Relaxed point defects in SiB3 (Imma)

Each is one defect in a periodic cell, named by the atoms that it adds and removes. Nearby atoms may have rearranged, and its site needn't be the most stable one. Unless it was free, the lattice is the bulk crystal's, which may come from another functional.

One interstitial Ga atom (B96GaSi32, charge +3), loosely relaxed in r2SCAN:
129
Lattice="8.3643 0 6.2055 -8.3643 0 6.2055 0 -12.5546 0" pbc="T T T"
Si 0.02 -10.607 0.014
Si 0.01 -8.227 0.014
B 0.002 -11.618 1.708
B 0.005 -7.216 1.708
B 0.006 -5.41 1.681
B 0.001 -0.87 1.681
B -1.458 -12.528 2.143
B 1.464 -12.532 2.136
B -1.455 -6.304 2.141
B 1.467 -6.303 2.139
Si 1.898 -3.14 2.683
Si -1.945 -3.139 2.796
B -0.922 -11.137 3.115
B 0.93 -11.138 3.114
B -0.922 -7.699 3.113
B 0.929 -7.694 3.116
B -0.929 -4.872 3.083
B 0.928 -4.87 3.086
Si -4.177 -4.34 3.127
Si -4.188 -1.939 3.126
B -0.931 -1.409 3.085
B 0.926 -1.408 3.085
Si -1.927 -9.416 3.492
Si 1.93 -9.418 3.494
B -1.464 -6.266 4.058
B 1.459 -6.258 4.061
B -1.463 -0.012 4.061
B 1.46 -0.022 4.059
B 0.003 -11.68 4.521
B -0.001 -7.154 4.521
B -0.006 -5.35 4.485
B -0.005 -0.929 4.485
B -4.181 -11.682 4.78
B 4.183 -11.663 4.778
B -4.184 -7.152 4.78
B 4.18 -7.17 4.778
B -4.183 -5.351 4.813
B 4.182 -5.375 4.82
B -4.182 -0.928 4.813
B 4.181 -0.905 4.82
B -5.648 -6.266 5.233
B -2.718 -6.267 5.23
B 2.709 -6.259 5.233
B 5.655 -6.262 5.232
B -5.647 -0.012 5.23
B -2.717 -0.013 5.233
B 2.709 -0.018 5.232
B 5.655 -0.02 5.233
Ga 4.181 -3.14 5.273
Si -6.116 -9.416 5.792
Si -2.249 -9.418 5.793
Si 2.233 -9.416 5.799
Si 6.13 -9.418 5.799
B -5.112 -11.132 6.178
B -3.252 -11.131 6.18
B 3.249 -11.14 6.182
B 5.116 -11.139 6.185
Si -0.011 -10.607 6.219
Si -0.02 -8.226 6.219
B -5.113 -7.703 6.181
B -3.253 -7.701 6.178
B 3.248 -7.694 6.185
B 5.115 -7.694 6.182
B -5.115 -4.876 6.213
B -3.248 -4.875 6.211
Si -8.285 -4.357 6.178
Si -0.068 -4.356 6.178
Si -8.296 -1.923 6.178
Si -0.079 -1.922 6.178
B -5.117 -1.404 6.211
B -3.25 -1.403 6.213
B 3.213 -4.897 6.258
B 5.153 -4.897 6.256
B 3.21 -1.383 6.255
B 5.151 -1.383 6.257
Si -6.094 -3.139 6.598
Si -2.271 -3.14 6.598
Si 2.104 -3.139 6.683
Si 6.26 -3.141 6.677
B -5.652 -12.521 7.161
B -2.715 -12.523 7.164
B 2.708 -12.514 7.188
B 5.653 -12.516 7.19
B -5.65 -6.311 7.164
B -2.713 -6.313 7.161
B 2.711 -6.318 7.19
B 5.655 -6.32 7.188
B -4.184 -11.602 7.585
B 4.181 -11.621 7.598
B -4.181 -7.231 7.585
B 4.183 -7.213 7.598
B -4.181 -5.455 7.589
B 4.184 -5.417 7.642
B 4.18 -0.863 7.642
B -4.184 -0.824 7.589
B -0.006 -11.617 7.913
B -0.003 -7.216 7.913
B -0.002 -5.409 7.886
B -0.006 -0.87 7.886
B -1.467 -12.53 8.344
B 1.454 -12.529 8.347
B -1.465 -6.302 8.342
B 1.457 -6.306 8.349
Si -1.899 -3.139 8.888
Si 1.944 -3.14 8.992
B -0.93 -11.14 9.322
B 0.922 -11.135 9.318
Si -4.177 -10.598 9.28
Si 4.188 -10.601 9.292
Si -4.188 -8.235 9.28
Si 4.176 -8.233 9.292
B -0.93 -7.695 9.319
B 0.921 -7.697 9.321
B -0.926 -4.872 9.29
B 0.931 -4.87 9.291
Si -4.167 -4.336 9.251
Si -4.198 -1.943 9.25
B -0.928 -1.409 9.292
B 0.929 -1.407 9.288
Si -1.93 -9.416 9.699
Si 1.926 -9.418 9.698
B -1.46 -6.257 10.265
B 1.463 -6.267 10.266
B -1.46 -0.021 10.266
B 1.463 -0.014 10.264
B 0 -11.68 10.726
B -0.003 -7.154 10.726
B 0.004 -5.35 10.691
B 0.006 -0.929 10.69

One interstitial Ga atom (B96GaSi32, charge +1), loosely relaxed in r2SCAN:
129
Lattice="8.3643 0 6.2055 -8.3643 0 6.2055 0 -12.5546 0" pbc="T T T"
Si 0.004 -10.602 0.017
Si -0.007 -8.233 0.016
B 0.007 -11.618 1.707
B 0.01 -7.217 1.706
B 0.001 -5.414 1.663
B -0.004 -0.866 1.664
B -1.457 -12.533 2.137
B 1.472 -12.533 2.114
B -1.454 -6.301 2.134
B 1.475 -6.304 2.116
Si 1.957 -3.14 2.315
Si -1.92 -3.14 2.697
B 0.948 -4.858 3.033
B 0.944 -1.421 3.031
B -0.91 -11.145 3.118
B 0.945 -11.147 3.111
B -0.91 -7.691 3.116
B 0.944 -7.688 3.113
B -0.916 -4.863 3.076
Si -4.137 -4.345 3.124
Si -4.152 -1.936 3.125
B -0.919 -1.419 3.078
Si -1.909 -9.416 3.502
Si 1.942 -9.419 3.499
B 1.479 -0.034 4.05
B -1.444 -6.255 4.063
B 1.48 -6.248 4.052
B -1.443 -0.024 4.064
B 0.023 -11.698 4.517
B 0.021 -7.137 4.518
B 0.022 -5.325 4.48
B 0.022 -0.955 4.48
Ga 2.113 -3.137 4.669
B -4.157 -11.665 4.778
B 4.175 -11.698 4.784
B -4.16 -7.171 4.778
B 4.173 -7.138 4.784
B -4.155 -5.376 4.802
B 4.175 -5.325 4.822
B 4.175 -0.956 4.822
B -4.155 -0.904 4.802
B -5.627 -6.28 5.226
B -2.697 -6.273 5.237
B 5.64 -6.256 5.238
B -5.627 0.001 5.224
B -2.697 -0.01 5.239
B 2.716 -0.032 5.25
B 5.64 -0.027 5.239
B 2.717 -6.247 5.252
Si -6.106 -9.417 5.801
Si -2.226 -9.419 5.808
Si 2.254 -9.417 5.802
Si 6.104 -9.419 5.795
Si -6.129 -3.141 5.993
B -5.095 -11.133 6.18
B -3.237 -11.134 6.188
B 3.252 -11.148 6.189
B 5.106 -11.145 6.185
Si 0.022 -10.614 6.218
Si 0.011 -8.221 6.217
B -5.095 -7.704 6.182
B -3.238 -7.701 6.186
B 3.252 -7.689 6.191
B 5.106 -7.691 6.183
B -5.09 -4.887 6.193
B -3.241 -4.876 6.207
B 5.116 -4.862 6.225
Si -0.013 -4.34 6.223
Si -0.028 -1.941 6.223
B -5.093 -1.394 6.192
B -3.243 -1.404 6.209
B 5.113 -1.418 6.227
B 3.251 -4.859 6.271
B 3.247 -1.423 6.269
Si -2.26 -3.141 6.604
Si 6.117 -3.141 6.608
Si 2.234 -3.142 6.999
B -5.637 -12.532 7.147
B -5.634 -6.302 7.148
B -2.709 -12.529 7.165
B 2.721 -12.531 7.186
B 5.65 -12.535 7.168
B -2.706 -6.308 7.163
B 2.724 -6.303 7.187
B 5.653 -6.303 7.165
B -4.175 -11.619 7.588
B 4.186 -11.619 7.596
B -4.173 -7.217 7.588
B 4.189 -7.217 7.595
B -4.172 -5.417 7.601
B 4.2 -5.414 7.639
B -4.177 -0.863 7.602
B 4.195 -0.867 7.639
B 0.005 -11.619 7.919
B 0.008 -7.217 7.919
B 0.009 -5.417 7.905
B 0.005 -0.864 7.906
B -1.461 -12.527 8.344
B -1.459 -6.307 8.341
B 1.467 -12.534 8.359
B 1.469 -6.304 8.361
Si -1.908 -3.14 8.902
B -0.93 -11.134 9.321
B 0.927 -11.132 9.325
Si -4.178 -10.614 9.29
Si 4.203 -10.602 9.286
Si -4.189 -8.221 9.289
Si 4.192 -8.234 9.285
B -0.931 -7.702 9.319
B 0.927 -7.703 9.327
B -0.925 -4.877 9.297
B 0.925 -4.887 9.316
Si -4.142 -4.342 9.282
Si -4.155 -1.941 9.282
B -0.928 -1.405 9.3
B 0.923 -1.394 9.315
Si 1.962 -3.141 9.52
Si -1.941 -9.417 9.703
Si 1.938 -9.419 9.707
B -1.471 -6.272 10.268
B 1.459 -6.282 10.283
B -1.471 -0.008 10.27
B 1.459 -0.001 10.281
B -0.008 -11.665 10.73
B -0.011 -7.171 10.729
B -0.014 -5.377 10.705
B -0.013 -0.905 10.705
Si -0.017 -4.344 12.383
Si -0.031 -1.936 12.384

One interstitial Ga atom (B96GaSi32, charge +2, atomic moments summing to 0.6 μB), loosely relaxed in r2SCAN:
129
Lattice="8.3643 0 6.2055 -8.3643 0 6.2055 0 -12.5546 0" pbc="T T T"
Si 0.008 -10.603 0.017
Si -0.003 -8.232 0.017
B 0.008 -11.62 1.707
B 0.011 -7.216 1.708
B -0.001 -5.412 1.667
B -0.006 -0.868 1.666
B -1.458 -12.532 2.138
B 1.473 -12.534 2.12
B -1.455 -6.302 2.137
B 1.476 -6.303 2.123
Si 1.923 -3.14 2.355
Si -1.92 -3.14 2.694
B 0.938 -4.862 3.049
B 0.935 -1.417 3.045
B -0.91 -11.144 3.119
B 0.942 -11.145 3.112
B -0.91 -7.692 3.118
B 0.942 -7.689 3.115
B -0.924 -4.865 3.08
Si -4.127 -4.347 3.128
Si -4.139 -1.935 3.128
B -0.926 -1.416 3.08
Si -1.914 -9.417 3.5
Si 1.943 -9.419 3.499
B -1.449 -6.257 4.064
B 1.477 -6.251 4.055
B -1.449 -0.022 4.065
B 1.477 -0.031 4.052
B 0.021 -11.695 4.52
B 0.019 -7.14 4.521
B 0.015 -5.327 4.484
B 0.016 -0.953 4.482
Ga 2.12 -3.134 4.662
B -4.163 -11.668 4.778
B 4.177 -11.696 4.781
B -4.166 -7.168 4.779
B 4.175 -7.141 4.782
B -4.162 -5.371 4.806
B 4.18 -5.328 4.82
B 4.181 -0.954 4.819
B -4.161 -0.91 4.805
B -5.632 -6.278 5.231
B -2.701 -6.272 5.237
B 5.645 -6.259 5.237
B -5.631 -0.002 5.227
B -2.701 -0.01 5.238
B 2.718 -0.03 5.247
B 5.645 -0.024 5.238
B 2.718 -6.251 5.25
Si -6.109 -9.417 5.801
Si -2.228 -9.419 5.805
Si 2.252 -9.417 5.802
Si 6.11 -9.419 5.8
B -5.097 -11.133 6.181
B -3.241 -11.133 6.187
B 3.254 -11.146 6.187
B 5.106 -11.143 6.184
Si 0.019 -10.612 6.218
Si 0.009 -8.224 6.219
B -5.097 -7.704 6.185
B -3.241 -7.702 6.186
B 3.254 -7.691 6.19
B 5.107 -7.692 6.183
B -5.093 -4.889 6.196
B -3.242 -4.878 6.208
B 5.122 -4.865 6.222
Si -0.041 -4.341 6.218
Si -0.058 -1.939 6.217
Si 8.323 -1.935 6.174
B -5.095 -1.393 6.192
B -3.243 -1.402 6.209
B 5.121 -1.416 6.223
B 3.26 -4.864 6.258
Si -6.124 -3.141 6.26
B 3.257 -1.419 6.254
Si -2.272 -3.141 6.607
Si 6.116 -3.141 6.608
Si 2.262 -3.143 6.946
B -5.639 -12.531 7.151
B -2.71 -12.528 7.164
B 2.72 -12.533 7.179
B 5.651 -12.534 7.165
B -5.636 -6.304 7.155
B -2.707 -6.309 7.163
B 2.723 -6.302 7.183
B 5.654 -6.304 7.164
B -4.176 -11.616 7.589
B 4.185 -11.62 7.594
B -4.173 -7.22 7.59
B 4.188 -7.216 7.595
B -4.171 -5.42 7.605
B 4.202 -5.413 7.636
B -4.175 -0.862 7.604
B 4.197 -0.87 7.636
B 0.005 -11.616 7.918
B 0.008 -7.219 7.919
B 0.007 -5.419 7.903
B 0.003 -0.862 7.902
B -1.461 -12.527 8.344
B -1.458 -6.308 8.343
B 1.467 -12.532 8.353
B 1.471 -6.305 8.357
Si -1.895 -3.14 8.898
B -0.927 -11.134 9.322
B 0.929 -11.132 9.323
Si -4.178 -10.612 9.289
Si 4.199 -10.603 9.285
Si -4.187 -8.224 9.289
Si 4.188 -8.233 9.285
B -0.927 -7.702 9.32
B 0.929 -7.703 9.326
B -0.924 -4.879 9.298
B 0.927 -4.888 9.316
Si -4.109 -4.344 9.289
Si 1.956 -3.14 9.255
Si -4.123 -1.939 9.287
B -0.926 -1.403 9.299
B 0.925 -1.392 9.311
Si -1.94 -9.417 9.704
Si 1.941 -9.419 9.706
B -1.468 -6.271 10.269
B 1.462 -6.279 10.281
B -1.467 -0.009 10.27
B 1.463 -0.003 10.277
B -0.002 -11.668 10.729
B -0.005 -7.168 10.73
B -0.008 -5.371 10.703
B -0.006 -0.91 10.702
Si -0.029 -4.346 12.38
